Relaxed structures: InAs/In0.8125Ga0.1875As on InP(001)

Each layer is strained to the substrate's lattice, and an alloy is one quasirandom cell.

A superlattice of the two layers (As48Ga5In43), relaxed in r2SCAN:
96
Lattice="8.3226 0 0 0 8.3226 0 0 0 37.3353" pbc="T T T"
In 4.183 4.191 0.813
In 8.298 4.187 0.802
In 4.183 8.296 0.806
In 8.3 8.294 0.757
As 2.067 8.296 2.341
As 2.076 4.186 2.359
As 6.244 4.166 2.407
As 6.255 8.317 2.388
In 2.076 2.075 3.913
In 6.245 2.075 3.965
In 2.077 6.246 3.962
In 6.246 6.247 3.976
As 0.014 2.08 5.527
As 4.146 2.079 5.521
As 0.005 6.244 5.548
As 4.157 6.244 5.541
In 0.004 0.006 7.116
In 4.157 0.005 7.113
In 0.004 4.157 7.115
In 4.158 4.157 7.112
As 2.081 0.001 8.695
As 6.242 0.002 8.69
As 2.08 4.161 8.699
As 6.243 4.16 8.693
In 2.078 2.079 10.274
In 6.246 2.078 10.274
In 2.078 6.245 10.275
In 6.245 6.245 10.275
As 4.161 2.079 11.844
As 0.001 2.068 11.859
As 4.16 6.245 11.85
As 0.002 6.255 11.865
In 4.157 0.005 13.428
In 0.006 4.158 13.423
In 4.156 4.158 13.421
In 0.005 0.004 13.469
As 2.104 0.014 15.045
As 6.22 0.005 15.024
As 2.082 4.145 15.008
As 6.241 4.156 14.986
In 2.105 2.097 16.639
In 6.221 2.099 16.59
In 2.104 6.224 16.584
In 6.22 6.224 16.573
As 8.318 6.257 18.112
As 8.299 2.063 18.162
As 4.19 2.182 18.245
As 4.167 6.143 18.196
Ga 4.184 4.187 19.687
In 8.296 4.183 19.68
In 4.184 8.302 19.686
In 8.288 8.298 19.736
As 2.177 4.167 21.101
As 2.098 0.001 21.234
As 6.145 4.253 21.203
As 6.209 8.214 21.338
In 2.126 2.126 22.734
In 6.203 2.113 22.739
In 2.113 6.202 22.738
Ga 6.193 6.192 22.749
As 0.005 2.084 24.243
As 8.222 6.221 24.156
As 4.247 6.142 24.279
As 4.163 2.177 24.366
Ga 4.18 4.177 25.782
In 8.31 4.176 25.781
In 4.176 8.301 25.788
In 8.304 8.294 25.78
As 2.184 4.176 27.229
As 6.143 4.162 27.254
As 6.231 0 27.377
As 2.088 8.316 27.351
In 2.127 2.125 28.885
In 6.203 2.124 28.889
In 2.126 6.204 28.88
In 6.2 6.201 28.885
As 8.317 2.102 30.412
As 0.001 6.219 30.385
As 4.177 2.185 30.547
As 4.163 6.145 30.522
Ga 4.179 4.182 32.002
In 8.304 4.177 31.993
In 4.18 8.312 31.997
In 8.297 8.305 31.951
As 2.177 4.165 33.424
As 2.064 0.005 33.503
As 6.148 4.253 33.511
As 6.251 8.228 33.591
In 2.101 2.107 35.034
In 6.225 2.1 35.031
In 2.094 6.224 35.032
Ga 6.222 6.222 35.021
As 4.261 6.242 36.514
As 8.219 6.216 36.478
As 0 2.102 36.579
As 4.164 2.083 36.619
